Relaxed crystal structures

Li3Ca3LaN4 (Pm), relaxed in r2SCAN:
{"group": "Pm", "cell": {"a": 8.599, "b": 3.74, "c": 5.444, "beta": 89.91}, "sites": [["La", "1a", 0.3439, 0, 0.485], ["Ca", "1b", 0.1432, 0.5, 0.98], ["Ca", "1b", 0.662, 0.5, 0.5235], ["Ca", "1a", 0.8336, 0, 0.0312], ["N", "1a", 0.0782, 0, 0.2668], ["N", "1b", 0.378, 0.5, 0.736], ["N", "1b", 0.9016, 0.5, 0.7476], ["N", "1a", 0.6007, 0, 0.2741], ["Li", "1b", 0.516, 0.5, 0.0395], ["Li", "1b", 0.0325, 0.5, 0.4346], ["Li", "1a", 0.9433, 0, 0.5778]]}

Li6CaCeN4 (P2/m), relaxed in r2SCAN:
{"group": "P2/m", "cell": {"a": 6.02, "b": 3.542, "c": 5.715, "beta": 90.77}, "sites": [["Ce", "1a", 0, 0, 0], ["Ca", "1e", 0.5, 0.5, 0], ["N", "2m", 0.3153, 0, 0.2699], ["N", "2n", 0.8414, 0.5, 0.2527], ["Li", "2m", 0.3414, 0, 0.6443], ["Li", "2n", 0.8334, 0.5, 0.6365], ["Li", "1c", 0, 0, 0.5], ["Li", "1h", 0.5, 0.5, 0.5]]}

Li6CaThN4 (P2/m), relaxed in r2SCAN:
{"group": "P2/m", "cell": {"a": 6.089, "b": 3.592, "c": 5.787, "beta": 90.58}, "sites": [["Th", "1a", 0, 0, 0], ["Ca", "1e", 0.5, 0.5, 0], ["N", "2m", 0.3172, 0, 0.2717], ["N", "2n", 0.8406, 0.5, 0.2548], ["Li", "2m", 0.3452, 0, 0.6394], ["Li", "2n", 0.8308, 0.5, 0.6285], ["Li", "1c", 0, 0, 0.5], ["Li", "1h", 0.5, 0.5, 0.5]]}

Li2SrCaN2 (P21/m), relaxed in r2SCAN:
{"group": "P2_1/m", "cell": {"a": 8.788, "b": 3.695, "c": 5.649, "beta": 87.88}, "sites": [["Sr", "2e", 0.3361, 0.25, 0.4754], ["Ca", "2e", 0.8483, 0.25, 0.0218], ["N", "2e", 0.0785, 0.25, 0.2558], ["N", "2e", 0.5965, 0.25, 0.2197], ["Li", "2e", 0.4514, 0.25, 0.9315], ["Li", "2e", 0.9681, 0.25, 0.5848]]}
